Relaxed surfaces of NaNdGa4Se8 (Fddd)

Miller indices refer to the conventional cell with roughly a = 12.7 Å, b = 21.0 Å, c = 21.0 Å. A slab's termination, or an adsorbate's site, needn't be the most stable one. Unless it was free, the lattice is the bulk crystal's, which may come from another functional.

A (103) slab (64 Ga, 16 Na, 16 Nd and 128 Se atoms), relaxed in r2SCAN+rVV10:
224
Lattice="21.0327 0 0 0 21.765 0 0 0 28.0248" pbc="T T F"
Se 10.295 7.162 7.657
Se 0.222 18.044 7.657
Se 1.767 0.056 7.886
Se 10.667 3.429 7.935
Se 8.749 10.939 7.886
Se 19.02 10.873 7.853
Se 20.883 14.311 7.935
Se 12.529 21.755 7.853
Ga 9.577 9.019 8.823
Ga 0.939 19.902 8.823
Se 15.518 4.081 8.893
Se 16.031 14.963 8.893
Se 5.45 0.836 9.208
Ga 10.463 5.381 9.219
Se 5.066 11.719 9.208
Ga 0.054 16.264 9.219
Na 8.044 2.611 9.312
Se 13.891 7.86 9.304
Na 2.473 13.493 9.312
Se 17.658 18.743 9.304
Nd 13.023 2.598 9.404
Se 5.202 4.13 9.42
Nd 18.526 13.481 9.404
Se 5.314 15.013 9.42
Se 15.764 0.677 9.469
Se 17.558 7.671 9.53
Se 6.945 7.92 9.541
Se 3.312 7.981 9.526
Se 15.785 11.56 9.469
Se 13.991 18.553 9.53
Se 3.572 18.802 9.541
Se 7.204 18.864 9.526
Nd 2.864 2.005 9.64
Na 17.97 2.648 9.587
Ga 15.754 9.2 9.595
Ga 20.337 10.415 9.563
Nd 7.652 12.888 9.64
Na 13.579 13.531 9.587
Ga 15.795 20.083 9.595
Ga 11.212 21.298 9.563
Ga 15.557 6.19 9.872
Ga 5.053 6.467 9.913
Ga 15.992 17.072 9.872
Ga 5.464 17.35 9.913
Ga 5.144 9.526 9.962
Ga 5.373 20.409 9.962
Ga 21.013 6.332 10.471
Ga 10.536 17.214 10.471
Se 20.976 1.563 10.734
Se 10.573 12.445 10.734
Se 10.423 1.393 10.791
Se 1.781 4.902 10.846
Se 0.093 12.276 10.791
Se 8.735 15.785 10.846
Se 12.264 5.126 10.932
Se 19.285 16.008 10.932
Se 8.621 5.149 10.965
Se 19.121 5.058 11.003
Se 20.969 8.62 11.002
Se 12.428 15.94 11.003
Se 1.896 16.032 10.965
Se 10.58 19.502 11.002
Se 10.357 8.757 11.088
Se 0.159 19.64 11.088
Ga 5.311 3.691 11.828
Ga 5.205 14.574 11.828
Ga 15.711 0.877 11.886
Ga 20.952 3.647 11.888
Ga 15.838 11.76 11.886
Ga 10.597 14.529 11.888
Na 13.035 7.753 12.244
Na 18.514 18.635 12.244
Se 13.858 2.313 12.423
Ga 10.455 4.745 12.446
Se 15.681 6.097 12.378
Se 5.334 9.438 12.422
Ga 10.473 10.748 12.447
Se 17.691 13.195 12.423
Ga 0.062 15.627 12.446
Se 15.868 16.979 12.378
Se 5.182 20.32 12.422
Ga 0.043 21.63 12.447
Se 7.082 2.235 12.548
Se 3.418 2.311 12.528
Nd 18.316 7.699 12.49
Nd 7.893 7.752 12.479
Na 2.712 7.934 12.536
Se 15.762 9.439 12.479
Se 3.435 13.118 12.548
Se 7.098 13.194 12.528
Nd 2.624 18.635 12.479
Nd 13.233 18.582 12.49
Na 7.804 18.817 12.536
Se 15.787 20.321 12.479
Se 17.541 2.342 12.555
Se 5.269 5.975 12.571
Se 14.008 13.225 12.555
Se 5.247 16.858 12.571
Ga 15.672 3.814 12.925
Ga 15.877 14.697 12.925
Ga 5.221 0.796 13.1
Ga 10.514 0.815 13.09
Ga 0.002 11.698 13.09
Ga 5.295 11.679 13.1
Se 10.475 6.753 13.835
Se 0.041 17.635 13.835
Se 21.011 6.917 13.882
Se 19.198 10.34 13.93
Se 10.538 17.799 13.882
Se 12.351 21.222 13.93
Se 12.345 10.418 13.97
Se 19.204 21.3 13.97
Se 10.495 3.018 14.143
Se 8.688 10.399 14.055
Se 1.834 10.477 14.095
Se 0.021 13.9 14.143
Se 1.829 21.282 14.055
Se 8.682 21.36 14.095
Se 20.992 3.182 14.19
Se 10.557 14.064 14.19
Ga -0.002 9.119 14.935
Ga 15.738 9.138 14.925
Ga 10.518 20.002 14.935
Ga 15.811 20.021 14.925
Ga 5.156 6.12 15.1
Ga 5.361 17.003 15.1
Se 5.246 0.496 15.546
Na 13.228 2 15.489
Nd 7.799 2.235 15.534
Nd 18.409 2.182 15.546
Se 15.785 3.959 15.454
Se 7.025 7.592 15.47
Se 13.934 7.623 15.497
Se 17.598 7.699 15.477
Se 5.27 11.378 15.546
Na 18.321 12.883 15.489
Nd 2.717 13.118 15.534
Nd 13.14 13.065 15.546
Se 15.764 14.842 15.454
Se 3.492 18.475 15.47
Se 17.615 18.506 15.497
Se 13.951 18.582 15.477
Se 15.85 0.497 15.602
Se 5.164 3.838 15.647
Ga 20.971 5.19 15.579
Se 3.341 7.622 15.602
Ga 10.56 10.069 15.578
Se 15.699 11.379 15.602
Se 5.352 14.72 15.647
Ga 10.578 16.072 15.579
Se 7.175 18.504 15.602
Ga 20.99 20.952 15.578
Na 2.518 2.182 15.781
Na 7.998 13.065 15.781
Ga 10.436 6.288 16.136
Ga 5.195 9.057 16.138
Ga 0.08 17.17 16.136
Ga 5.322 19.94 16.138
Ga 15.827 6.243 16.197
Ga 15.722 17.126 16.197
Se 20.874 1.177 16.937
Se 10.676 12.06 16.937
Se 10.452 1.315 17.022
Se 8.605 4.877 17.022
Se 0.064 12.197 17.022
Se 1.911 15.759 17.022
Se 1.747 4.809 17.093
Se 19.137 4.785 17.06
Se 8.769 15.691 17.093
Se 12.412 15.668 17.06
Se 12.298 5.032 17.179
Se 20.94 8.541 17.234
Se 19.251 15.915 17.179
Se 10.609 19.424 17.234
Se 10.46 8.372 17.291
Se 0.057 19.254 17.291
Ga 10.497 3.603 17.554
Ga 0.019 14.486 17.554
Ga 15.66 0.409 18.063
Ga 15.569 3.467 18.112
Ga 15.889 11.291 18.063
Ga 15.98 14.35 18.112
Ga 5.041 3.745 18.152
Ga 5.476 14.627 18.152
Ga 5.238 0.734 18.43
Na 7.454 7.286 18.438
Nd 13.38 7.929 18.385
Ga 5.278 11.617 18.43
Na 3.063 18.169 18.438
Nd 18.169 18.812 18.385
Se 13.828 1.953 18.499
Se 17.461 2.015 18.484
Se 7.042 2.264 18.495
Ga 0.696 10.402 18.462
Se 17.721 12.836 18.499
Se 14.088 12.898 18.484
Se 3.474 13.146 18.495
Ga 9.821 21.285 18.462
Se 15.719 5.804 18.605
Nd 2.507 7.336 18.621
Se 5.248 9.258 18.555
Se 15.83 16.687 18.605
Nd 8.01 18.219 18.621
Se 5.268 20.14 18.555
Se 3.374 2.074 18.721
Na 18.56 7.324 18.713
Se 7.142 12.957 18.721
Na 12.989 18.206 18.713
Ga 20.979 4.553 18.805
Se 15.966 9.098 18.817
Ga 10.57 15.436 18.805
Se 15.583 19.981 18.817
Se 5.002 5.854 19.131
Se 5.515 16.736 19.131
Ga 20.093 0.915 19.202
Ga 11.456 11.798 19.202
Se 0.15 6.506 20.09
Se 12.283 9.878 20.139
Se 10.366 17.389 20.09
Se 19.266 20.761 20.139
Se 2.012 9.944 20.172
Se 8.504 20.827 20.172
Se 20.811 2.773 20.367
Se 10.738 13.656 20.367

A (331) slab (48 Ga, 12 Na, 12 Nd and 96 Se atoms), relaxed in r2SCAN+rVV10 with the first 68 atoms held:
168
Lattice="12.2854 0 0 -3.2833 32.0279 0 0 0 27.9812" pbc="T T F"
Ga 0.543 21.72 11.526
Se 1.614 11.812 11.693
Ga 2.501 4.707 11.758
Na 4.653 12.493 11.794
Se 0.08 27.638 11.791
Nd 3.071 28.513 11.758
Se 3.203 2.544 12.619
Na -1.37 17.689 12.616
Nd 0.212 1.669 12.651
Se 1.67 18.37 12.716
Ga 0.782 25.475 12.652
Ga 2.74 8.462 12.884
Se 7.907 18.501 12.949
Se 9.506 2.483 12.975
Se 9.343 25.591 13.019
Se 3.176 25.667 13.011
Se 4.876 9.567 13.075
Se 11.019 9.638 13.087
Se 4.542 30.916 13.078
Se -1.6 30.991 13.091
Se 0.083 14.889 13.165
Se 6.25 14.958 13.198
Ga 8.883 10.742 13.276
Ga 2.207 16.076 13.299
Ga 7.219 26.754 13.289
Se 3.343 6.176 13.427
Se 9.367 6.176 13.428
Se 7.812 22.199 13.376
Nd 6.355 6.853 13.544
Ga 8.644 14.658 13.472
Na 4.773 22.873 13.509
Ga 6.913 30.663 13.525
Se 1.764 21.997 13.551
Ga 0.77 31.08 13.597
Nd 0.212 12.038 14.437
Ga 2.513 19.839 14.384
Se 1.519 28.922 14.43
Ga 10.208 4.233 14.509
Ga 8.656 20.256 14.456
Na -1.489 28.045 14.473
Se 3.224 12.715 14.554
Se 9.485 12.715 14.553
Se 7.756 28.72 14.605
Ga 4.36 2.815 14.683
Ga 9.969 8.149 14.705
Ga 8.349 24.165 14.692
Se 0.317 3.933 14.784
Se 6.483 4.002 14.817
Se 1.69 9.324 14.906
Se 7.833 9.254 14.894
Se 4.884 19.928 14.891
Se -1.259 20.003 14.904
Se 10.945 0.39 15.032
Se 9.346 16.408 15.007
Se 0.107 25.252 14.971
Se 6.226 25.328 14.963
Ga 3.826 10.429 15.098
Se 4.897 0.521 15.265
Nd 6.355 17.222 15.33
Ga 2.501 25.444 15.33
Na 7.937 1.202 15.366
Se 3.363 16.347 15.363
Na 1.913 6.398 16.188
Ga 4.065 14.184 16.223
Nd 0.212 22.406 16.223
Se 3.203 23.281 16.19
Se 4.953 7.079 16.288
Ga 2.74 29.199 16.455
Se 9.128 15.674 7.547
Se 7.69 10.819 7.69
Ga -1.189 15.736 8.591
Se 0.476 17.518 8.731
Nd 8.911 13.068 9.028
Se -0.101 13.725 9.008
Se -1.718 29.564 9.104
Se 10.657 10.282 9.301
Se 9.422 25.816 9.253
Na 7.556 29.209 9.318
Se 6.115 13.778 9.357
Se 4.523 29.694 9.411
Se 9.537 4.896 9.469
Ga -0.145 19.599 9.515
Se 1.794 20.875 9.514
Se 7.879 20.893 9.498
Se 2.857 26.344 9.581
Se 7.769 1.409 9.676
Ga 8.224 9.954 9.753
Se 5.959 17.496 9.807
Se 6.469 24.21 9.795
Se 1.706 1.241 10.021
Ga 5.885 21.986 9.963
Ga -1.428 27.448 9.98
Ga 7.669 5.999 10.147
Na 4.817 1.752 10.205
Nd 3.142 18.169 10.27
Ga 4.916 25.955 10.304
Se 6.952 8.107 10.681
Ga -0.897 31.166 10.732
Se 1.555 8.218 10.829
Ga 0.147 10.109 10.831
Ga 5.239 31.458 10.773
Se 0.423 4.351 10.948
Ga 6.826 15.396 10.852
Nd 9.29 23.446 10.947
Se -0.072 23.946 10.949
Ga 8.445 3.246 10.959
Na 11.251 6.761 11.13
Ga 0.975 14.07 11.091
Se 3.093 15.309 11.117
Ga 6.768 19.334 11.077
Se 9.283 15.329 11.223
Se -1.51 20.418 11.221
Se 1.542 31.103 11.318
Se 6.294 4.56 11.388
Se 4.661 20.647 11.431
Se 6.092 27.664 11.441
Se 7.683 31.345 11.353
Se 7.652 11.585 11.484
Se 11.2 7.306 16.497
Se 9.477 23.255 16.54
Se 0.272 14.331 16.593
Se 7.885 19.574 16.628
Se -1.378 30.272 16.551
Se 1.741 19.816 16.664
Se 9.568 3.562 16.758
Se 4.793 30.501 16.761
Se 3.474 3.582 16.864
Ga 5.591 4.821 16.89
Na 7.601 12.13 16.852
Ga 8.8 31.585 16.904
Se 6.144 14.54 17.033
Ga 10.407 15.645 17.022
Se 3.355 26.973 17.033
Nd 6.279 27.473 17.034
Ga -0.26 3.495 17.129
Ga 6.42 8.782 17.15
Se 5.012 10.673 17.153
Ga -1.956 19.461 17.209
Ga 4.181 19.753 17.249
Se -0.385 10.784 17.3
Nd 3.425 0.722 17.711
Ga -1.633 24.964 17.678
Ga -1.102 12.892 17.835
Na 1.749 17.139 17.776
Se 4.86 17.65 17.96
Ga 4.711 23.471 18.001
Ga -2.602 28.933 18.018
Se 0.607 1.395 18.175
Ga 10.628 8.937 18.228
Se 9.1 26.708 18.186
Se -1.202 17.482 18.305
Se 0.427 24.575 18.4
Se 9.315 13.995 18.512
Se 1.49 30.044 18.467
Se 7.689 30.026 18.483
Ga 3.428 31.32 18.467
Se 0.451 5.113 18.625
Se -1.239 21.225 18.57
Se 8.195 8.609 18.681
Na 8.013 21.71 18.663
Se 6.146 25.103 18.728
Se 5.001 21.355 18.878
Se 6.668 5.166 18.973
Nd 9.941 5.823 18.953
Se 6.091 1.373 19.25
Ga 7.756 3.155 19.39
Se 11.161 8.072 20.291
Se 9.724 3.217 20.434
